Relaxed point defects in CuOSGa (P4/nmm)

Each is one defect in a periodic cell, named by the atoms that it adds and removes. Nearby atoms may have rearranged, and its site needn't be the most stable one. Unless it was free, the lattice is the bulk crystal's, which may come from another functional.

One Cu vacancy (Cu15Ga16O16S16), relaxed in r2SCAN:
63
Lattice="-7.4876 -7.4876 0 0 7.4876 8.6615 -14.9751 14.9751 17.3229" pbc="T T T"
Ga -6.553 -2.824 3.547
Ga -2.837 0.936 3.574
O -8.423 -2.808 4.331
O -6.538 -0.958 4.328
O -4.68 0.936 4.326
O -2.821 2.83 4.328
Ga -8.408 -0.938 5.115
Ga -4.68 2.846 5.131
S -12.167 -0.94 7.306
S -8.408 -0.91 7.33
S -4.68 2.647 7.312
S -8.408 2.781 7.33
Cu -4.68 4.596 8.495
Cu -12.167 0.936 8.661
Cu -10.287 2.816 8.661
Cu -6.504 2.76 8.661
Cu -8.423 4.68 8.661
Cu -6.56 6.544 8.661
Cu -2.8 6.544 8.661
Cu -8.34 0.936 8.828
S -10.322 4.695 9.992
S -6.525 4.664 9.992
S -6.555 8.423 10.017
S -2.804 8.423 10.017
Ga -14.041 4.696 12.208
Ga -10.294 4.696 12.208
Ga -10.257 8.423 12.192
Ga -6.522 8.423 12.235
O -15.911 4.68 12.992
O -12.167 4.719 12.985
O -14.062 6.565 12.995
O -10.273 6.565 12.995
O -12.167 8.423 12.997
O -8.384 8.423 13
O -10.273 10.282 12.995
O -6.538 10.318 12.99
Ga -12.167 6.581 13.749
Ga -12.167 10.266 13.749
Ga -15.927 6.55 13.776
Ga -8.408 10.297 13.776
S -15.927 6.578 15.992
S -19.655 6.712 15.973
S -15.927 10.269 15.992
S -12.167 10.299 15.967
Cu -12.167 12.251 17.156
Cu -17.831 10.247 17.323
Cu -14.047 10.303 17.323
Cu -15.911 12.167 17.323
Cu -13.991 14.087 17.323
Cu -10.343 14.087 17.323
Cu -15.994 8.423 17.49
S -17.809 12.152 18.654
S -14.013 12.183 18.654
S -13.879 15.911 18.673
S -10.456 15.911 18.673
Ga -17.781 12.151 20.869
Ga -14.077 15.911 20.853
O -19.655 12.128 21.646
O -17.797 14.017 21.651
O -15.95 15.911 21.661
O -14.062 17.769 21.656
Ga -15.927 17.785 22.438
Ga -19.655 14.001 22.454
